Relaxed structures: amorphous C73B22H5 at 2.493 g/cm³

A learned potential made each cell by melting and quenching, and DFT then relaxed it at 0 K.

A cell of the glass, at a fixed density (B23C76H5), relaxed in r2SCAN+rVV10:
104
Lattice="9.1933 0 0 0 9.1933 0 0 0 9.1933" pbc="T T T"
C 3.762 3.13 0.027
C 8.319 7.898 0.007
C 2.159 6.613 0.31
C 6.587 0.719 0.426
C 3.614 4.442 0.576
C 4.589 2.214 0.729
C 0.064 8.838 0.735
C 2.967 7.659 1.045
C 2.416 8.884 0.988
B 7.943 6.887 1.116
C 7.764 4.074 1.203
C 5.105 6.554 1.243
B 0.71 2.531 1.31
H 6.385 8.124 1.356
C 1.307 6.149 1.609
C 6.476 7.061 1.647
B 4.976 5.022 1.663
C 6.683 0.802 1.825
C 4.115 7.46 1.815
C 9.075 0.25 1.963
C 8.802 3.409 1.96
C 9.17 6.522 2.02
C 4.638 2.291 2.115
B 6.485 4.189 2.13
B 3.305 4.594 2.111
B 2.504 0.541 2.224
C 1.769 1.924 2.346
C 7.817 0.548 2.569
C 2.193 5.57 2.557
C 0.971 0.7 2.835
B 5.667 1.413 2.766
C 3.773 3.159 2.986
C 4.31 8.195 3.023
C 6.471 7.183 3.102
B 4.55 4.638 3.292
C 3.362 0 3.38
C 2.416 2.723 3.36
C 8.474 3.453 3.361
C 7.04 3.606 3.43
C 8.869 6.684 3.416
C 5.414 7.763 3.792
C 7.631 0.889 3.934
C 2.021 5.824 3.934
C 7.623 7.116 3.87
C 0.762 0.491 4.234
C 6.248 1.39 4.253
B 0.724 6.371 4.422
C 6.261 2.974 4.534
B 0.316 3.67 4.524
C 1.795 3.163 4.578
B 4.668 3.367 4.553
C 3.103 0.365 4.735
C 4.275 5.15 4.741
C 8.677 0.657 4.789
C 2.921 5.638 4.988
C 1.778 0.46 5.218
C 7.259 7.537 5.242
C 5.808 8.132 5.164
C 5.638 0.518 5.384
H 5.054 5.521 5.396
C 9.047 4.77 5.549
C 4.121 0.857 5.647
C 3.96 2.495 5.644
C 2.606 3.122 5.705
B 6.718 3.735 5.809
C 7.699 4.919 5.798
C 0.592 6.059 5.938
C 8.763 0.398 6.227
C 7.361 6.262 6.305
C 8.188 8.159 6.257
C 2.196 6.037 6.354
B 5.156 7.541 6.519
B 1.037 0.621 6.641
C 6.298 0.708 6.744
C 8.743 6.822 6.79
B 4.638 2.804 7.034
C 7.591 0.092 7.097
C 3.779 0.389 7.087
C 2.394 3.686 7.119
C 6.123 6.501 7.114
H 8.671 2.624 7.231
C 6.051 3.537 7.186
B 2.49 7.363 7.159
C 3.871 8.054 7.217
H 1.305 3.578 7.376
B 6.131 2.052 7.459
C 2.604 5.099 7.452
B 5.071 0.887 7.721
B 2.775 1.3 7.796
C 3.278 2.792 7.941
C 5.842 5.631 8.119
C 1.351 0.992 8.247
C 6.613 4.421 8.152
B 0.004 7.202 8.175
C 8.812 2.868 8.288
H 4.093 7.916 8.293
C 1.496 7.531 8.407
B 7.513 9.079 8.654
C 3.047 5.506 8.829
B 7.838 3.928 8.918
C 0.553 2.124 8.964
C 5.448 1.353 9.124
B 4.678 5.836 9.107
C 1.366 8.895 9.157

A cell of the glass, at a fixed density (B22C75H6), relaxed in r2SCAN+rVV10:
103
Lattice="9.1356 0 0 0 9.1356 0 0 0 9.1356" pbc="T T T"
C 1 5.833 0.127
C 2.802 2.611 0.177
C 6.365 3.17 0.24
B 0.277 4.295 0.446
B 8.271 0.099 0.462
C 5.218 2.538 0.612
B 5.34 8.311 0.625
C 4.023 7.403 0.692
B 3.408 8.834 0.698
C 8.291 7.664 0.828
B 7.613 2.879 1.104
C 6.367 5.666 1.067
C 1.092 1.265 1.237
B 0.437 6.895 1.232
C 2.499 1.81 1.411
C 7.792 1.343 1.483
C 3.695 0.834 1.75
C 4.994 1.756 1.83
C 8.558 3.999 1.758
C 5.314 5.688 1.949
C 4.141 6.544 1.907
B 7.145 7.52 1.887
B 6.354 0.857 2.006
B 7.671 5.266 2.001
C 0.031 1.425 2.092
C 5.928 8.497 2.094
H 2.118 4.783 2.245
B 2.907 2.926 2.497
B 0.507 3.398 2.816
C 0.85 6.947 2.787
C 4.407 2.737 2.932
C 1.918 4.003 3
C 3.269 6.701 2.957
C 2.131 7.646 3.009
H 0.986 5.908 3.078
C 7.639 6.616 3.052
C 5.774 5.009 3.159
C 3.652 0.356 3.252
B 4.839 8.291 3.322
C 2.249 8.937 3.428
C 0.202 1.966 3.459
C 5.307 3.765 3.584
H 7.263 2.454 3.672
C 8.814 7.369 3.699
C 6.913 5.631 3.785
C 8.679 8.834 3.94
B 0.97 0.589 4.037
C 3.954 1.698 4.001
C 8.035 1.908 4.213
C 3.323 5.831 4.162
B 2.604 4.481 4.317
C 7.628 0.472 4.424
C 4.988 7.506 4.798
C 5.715 3.397 4.86
H 0.763 3.11 5.016
C 7.494 5.133 4.977
C 4.15 6.332 5.129
C 0.013 7.052 5.136
H 8.124 2.42 5.168
C 3.35 2.144 5.303
B 4.983 2.125 5.324
B 6.492 0.151 5.4
C 2.733 3.536 5.627
C 6.726 4.137 5.569
C 8.627 5.868 5.627
C 1.084 0.499 5.754
C 5.791 7.969 5.797
C 1.192 3.088 6.012
B 2.72 0.979 6.145
B 0.602 8.142 6.124
C 5.715 1.278 6.398
C 4.097 5.747 6.439
C 0.917 1.663 6.565
C 3.524 4.386 6.837
H 7.156 6.237 6.81
B 6.754 3.532 6.941
C 0.007 5.416 6.902
C 6.881 2.012 7
B 0.436 3.984 7.037
C 3.518 0.308 7.267
C 5.625 7.531 7.27
C 4.93 0.54 7.4
C 4.404 6.624 7.487
C 7.821 1.253 7.643
C 0.582 7.737 7.602
C 6.864 6.709 7.73
C 0.158 1.712 7.939
C 4.558 3.741 7.882
C 0.475 6.319 7.886
C 2.585 4.569 7.985
C 7.318 0.046 8.18
C 6.037 4.082 8.218
C 5.808 8.857 8.273
C 0.435 3.22 8.405
B 7.996 7.702 8.371
C 2.761 9.003 8.395
C 1.379 8.693 8.466
C 1.912 3.369 8.608
B 6.378 5.587 8.678
C 2.469 5.716 8.738
C 3.599 6.601 8.656
C 4.143 2.916 8.928
C 0.581 0.621 9.121

A cell of the glass, at a fixed density (B23C76H5), relaxed in r2SCAN+rVV10:
104
Lattice="9.1933 0 0 0 9.1933 0 0 0 9.1933" pbc="T T T"
C 1.425 1.523 0.102
B 5.835 5.711 0.076
C 3.184 3.164 0.674
C 3.336 4.637 0.709
B 8.725 7.204 0.799
B 4.442 7.895 0.822
B 4.613 0.452 0.905
B 6.327 8.27 0.854
C 2.105 7.258 1.013
C 6.23 3.429 1.107
B 7.411 4.604 1.095
C 6.377 0.804 1.164
C 5.666 4.77 1.308
B 1.97 0.786 1.384
C 0.834 7.647 1.44
H 0.016 2.595 1.695
C 7.492 7.702 1.708
B 3.787 5.694 1.83
C 3.363 7.223 1.804
C 3.42 0.73 1.909
B 6.524 2.207 2.023
B 3.176 2.368 2.22
C 0.61 3.255 2.307
B 7.267 9.088 2.307
C 8.064 5.045 2.492
C 0.31 4.556 2.587
C 5.083 5.192 2.612
B 7.283 6.468 2.599
B 3.775 8.557 2.641
C 1.181 0.371 2.674
C 0.713 8.31 2.712
H 5.154 2.247 3.146
C 1.689 2.789 3.173
C 7.152 2.016 3.404
C 4.23 2.782 3.389
C 4.485 4.219 3.502
C 5.933 6.17 3.518
B 1.803 1.33 3.663
C 7.498 4.391 3.72
C 1.16 4.967 3.687
C 7.167 0.539 3.791
C 0.32 7.621 3.886
C 4.575 8.419 4.034
C 1.895 3.87 4.146
C 7.583 3.025 4.207
C 4.815 6.955 4.271
C 6.571 5.092 4.364
B 0.823 6.245 4.351
B 5.822 0.055 4.59
C 3.957 4.741 4.692
C 8.254 0.369 4.813
C 2.812 1.127 4.935
C 3.733 2.406 4.851
C 3.862 6.136 4.933
C 8.958 8.308 4.931
C 3.007 3.699 5.212
C 3.74 9.09 5.214
C 8.496 1.445 5.635
B 5.999 4.581 5.645
C 7.674 2.75 5.713
B 5.026 2.08 5.759
C 0.659 6.284 5.832
C 5.035 0.522 5.938
B 2.78 6.717 5.896
C 1.767 0.917 6.038
C 2.901 8.169 6.038
C 0.603 1.75 6.153
C 9.038 7.501 6.213
C 6.182 3.102 6.267
C 1.859 8.855 6.635
C 0.634 3.015 6.734
C 8.551 3.544 6.687
C 2.954 3.753 6.73
C 6.034 5.641 6.726
C 6.38 7.042 6.775
C 7.65 7.613 6.834
C 1.538 5.923 6.884
H 3.928 3.491 7.138
C 0.751 8.145 7.371
C 5.164 0.169 7.466
C 2.263 4.79 7.488
C 1.756 3.376 7.63
C 7.746 8.796 7.639
B 5.513 7.885 7.75
C 6.343 3.581 7.794
C 5.945 5.002 7.922
B 6.605 0.481 7.957
C 7.952 3.712 8.017
C 1.02 6.719 8.058
C 9.048 9.102 8.073
H 3.178 0.466 8.321
H 3.931 5.772 8.253
C 4.196 0.812 8.457
C 0.178 1.155 8.651
B 8.198 2.156 8.713
C 2.964 5.419 8.677
C 8.897 6.14 8.85
C 2.047 2.697 8.944
C 8.21 4.926 8.932
C 6.808 1.587 9.036
B 4.388 2.236 9.039
C 5.868 2.762 8.969
C 2.109 6.585 9.008
C 5.499 7.231 9.178
